Relaxed surfaces of Sc3GeTe2 (Fddd)

Miller indices refer to the conventional cell with roughly a = 8.2 Å, b = 11.6 Å, c = 24.4 Å. A slab's termination, or an adsorbate's site, needn't be the most stable one. Unless it was free, the lattice is the bulk crystal's, which may come from another functional.

A (010) slab with N added as an adsorbate (8 Ge, 1 N, 24 Sc and 16 Te atoms), relaxed in RPBE with the first 24 atoms held:
49
Lattice="8.2872 0 0 -4.1436 12.3373 0 0 0 24.0248" pbc="T T F"
Te 1.021 3.028 6.099
Te 5.194 3.141 6.099
Te 5.188 7.233 6.215
Te -3.117 11.273 6.215
Ge 1.058 7.225 6.318
Ge 1.014 11.281 6.318
Sc 7.045 0.84 6.569
Sc -0.829 5.328 6.569
Sc -0.802 9.239 6.581
Sc 2.874 9.267 6.581
Sc 3.236 0.903 6.711
Sc 2.979 5.265 6.711
Sc 1.293 3.087 9.143
Sc 4.923 3.081 9.143
Sc 1.187 7.068 9.112
Sc 0.885 11.438 9.112
Ge 3.099 1.033 9.375
Te 7.257 1.098 9.395
Te -1.042 5.07 9.395
Ge 3.116 5.136 9.375
Sc 5.032 7.071 9.368
Te -1.05 9.158 9.415
Te 3.122 9.348 9.415
Sc -2.961 11.435 9.368
Te 1.033 3.18 12.086
Te 1.043 7.258 12.136
Ge -3.114 11.285 12.126
Sc 2.947 0.89 12.151
Te 5.172 2.991 12.195
Sc 3.263 5.258 12.16
Ge 5.173 7.204 12.161
Te 1.033 11.244 12.213
Sc 7.385 0.878 12.351
Sc -1.192 5.275 12.427
Sc -1.272 9.25 12.371
Sc 3.341 9.235 12.373
Sc 5.307 7.147 14.833
Sc -3.156 11.233 14.784
Sc 0.869 3.309 14.917
Sc 0.862 7.003 14.976
Te 2.893 1.081 15.173
Ge 7.655 1.058 15.209
Sc 5.505 2.858 15.173
Ge -1.064 5.166 15.219
Sc 1.271 11.775 15.18
Te 3.17 5.139 15.334
Te 3.054 9.205 15.434
Te -0.968 9.291 15.439
N 5.904 1.121 16.062

A (010) slab (8 Ge, 24 Sc and 16 Te atoms), relaxed in RPBE with the first 24 atoms held:
48
Lattice="8.2872 0 0 -4.1436 12.3373 0 0 0 24.0248" pbc="T T F"
Te 1.021 3.028 6.099
Te 5.194 3.141 6.099
Te 5.188 7.233 6.215
Te -3.117 11.273 6.215
Ge 1.058 7.225 6.318
Ge 1.014 11.281 6.318
Sc 7.045 0.84 6.569
Sc -0.829 5.328 6.569
Sc -0.802 9.239 6.581
Sc 2.874 9.267 6.581
Sc 3.236 0.903 6.711
Sc 2.979 5.265 6.711
Sc 1.293 3.087 9.143
Sc 4.923 3.081 9.143
Sc 1.187 7.068 9.112
Sc 0.885 11.438 9.112
Ge 3.099 1.033 9.375
Te 7.257 1.098 9.395
Te -1.042 5.07 9.395
Ge 3.116 5.136 9.375
Sc 5.032 7.071 9.368
Te -1.05 9.158 9.415
Te 3.122 9.348 9.415
Sc -2.961 11.435 9.368
Te 5.163 2.991 12.111
Te 1.05 3.177 12.111
Te 1.04 7.269 12.129
Te 1.028 11.237 12.128
Sc 2.959 0.9 12.157
Sc 3.252 5.267 12.157
Ge 5.171 7.201 12.152
Ge -3.102 11.304 12.153
Sc 7.397 0.898 12.411
Sc -1.185 5.269 12.412
Sc -1.293 9.25 12.381
Sc 3.362 9.255 12.381
Sc 5.303 7.073 14.816
Sc -3.243 11.43 14.816
Sc 0.796 3.095 14.945
Sc 5.406 3.07 14.947
Sc 0.825 7.008 14.954
Sc 1.237 11.493 14.955
Ge 7.265 1.054 15.208
Ge -1.063 5.111 15.21
Te 3.111 1.061 15.313
Te 3.092 5.102 15.312
Te 3.088 9.194 15.429
Te -1.027 9.306 15.43
